Relaxed structures from a DFT study of Y on Zr's site in ZrN (Fm-3m)

They can include metastable forms and reference structures, such as a clean host or a free molecule. Learned potentials proposed many of the starting structures, and made any amorphous part.

A periodic cell (N64YZr63), relaxed in PBEsol:
128
Lattice="0 9.1045 9.1045 9.1045 0 9.1045 9.1045 9.1045 0" pbc="T T T"
N 2.277 2.28 2.279
Zr 4.558 2.302 2.258
N 4.55 4.553 2.273
Zr 6.844 4.557 2.301
Zr 4.555 6.806 2.257
N 6.823 6.827 2.279
Zr 6.835 9.102 2.309
N 9.102 9.105 2.333
Zr 11.369 9.101 2.309
Zr 6.803 2.261 4.549
Zr 4.545 0.006 4.552
Zr 2.298 2.261 4.552
N 4.55 2.276 4.552
Zr 0.004 4.55 4.552
N 2.273 4.554 4.551
Zr 4.546 4.551 4.552
N 6.829 4.555 4.552
Zr 2.299 6.847 4.55
N 4.55 6.832 4.552
Zr 6.803 6.848 4.552
N 9.103 6.833 4.554
N 6.83 9.106 4.554
Zr 9.108 9.11 4.574
N 11.375 9.106 4.554
N 9.103 11.379 4.554
Zr 4.555 2.301 6.846
N 6.823 2.281 6.825
Zr 9.096 2.31 6.838
Zr 2.257 4.556 6.804
N 4.55 4.554 6.83
Zr 6.844 4.559 6.803
N 9.103 4.556 6.832
Zr 11.362 4.559 6.804
N 2.276 6.827 6.824
Zr 4.557 6.807 6.846
N 6.824 6.828 6.826
Zr 9.096 6.809 6.849
N 11.38 6.828 6.825
N 4.551 9.107 6.832
Zr 6.845 9.102 6.807
N 9.101 9.106 6.842
Zr 11.358 9.101 6.807
N 13.652 9.107 6.832
N 6.824 11.384 6.826
Zr 9.096 11.402 6.849
N 11.381 11.383 6.825
N 9.103 13.656 6.832
Zr 9.096 15.901 6.838
Y 9.104 0.002 9.104
N 9.102 2.334 9.104
Zr 13.648 4.55 9.103
N 6.83 4.555 9.104
Zr 9.109 4.572 9.103
N 11.375 4.555 9.104
Zr 2.306 6.838 9.104
N 4.552 6.833 9.104
Zr 6.805 6.849 9.105
N 9.101 6.843 9.104
Zr 11.397 6.849 9.105
N 13.652 6.833 9.104
Zr 15.898 6.839 9.105
N 2.33 9.106 9.104
Zr 4.567 9.109 9.103
N 6.84 9.105 9.104
Zr 9.107 9.109 9.104
N 11.365 9.105 9.104
Zr 13.627 9.11 9.103
N 15.872 9.106 9.104
Zr 2.306 11.372 9.104
N 4.552 11.378 9.104
Zr 6.806 11.361 9.105
N 9.101 11.368 9.104
Zr 11.397 11.361 9.104
N 13.652 11.378 9.104
Zr 15.899 11.373 9.105
Zr 9.109 13.632 9.103
N 6.83 13.657 9.104
N 11.375 13.655 9.104
Zr 13.648 13.654 9.103
N 9.101 15.876 9.104
Zr 9.096 2.31 11.37
N 9.103 4.555 11.376
Zr 11.362 4.559 11.404
Zr 4.557 6.807 11.362
N 6.825 6.828 11.382
Zr 9.096 6.809 11.359
N 11.38 6.828 11.383
N 4.551 9.107 11.376
Zr 6.846 9.102 11.401
N 9.102 9.106 11.366
Zr 11.358 9.101 11.401
N 13.652 9.107 11.376
N 6.824 11.384 11.382
Zr 9.097 11.402 11.359
N 11.381 11.383 11.382
Zr 13.66 11.406 11.362
N 15.928 11.385 11.383
N 9.103 13.656 11.376
Zr 11.362 13.661 11.404
N 13.655 13.659 11.378
Zr 15.949 13.664 11.405
Zr 9.096 15.902 11.37
N 11.381 15.931 11.383
Zr 9.108 9.11 13.634
N 9.103 6.834 13.655
N 6.83 9.106 13.654
N 11.375 9.106 13.654
Zr 13.65 9.111 13.657
N 9.103 11.379 13.655
Zr 11.403 11.365 13.655
N 13.655 11.381 13.656
Zr 15.908 11.365 13.657
Zr 9.109 13.654 13.657
N 11.377 13.659 13.656
Zr 13.65 13.656 13.657
N 15.934 13.659 13.656
N 13.655 15.937 13.656
Zr 11.403 15.952 13.656
Zr 15.907 15.953 13.654
Zr 6.835 9.102 15.899
N 9.103 9.106 15.875
Zr 11.369 9.102 15.899
N 11.382 11.384 15.929
N 13.655 13.658 15.934
Zr 15.949 13.661 15.907
N 15.928 15.932 15.929
Zr 13.662 11.406 15.95
Zr 13.659 15.911 15.951
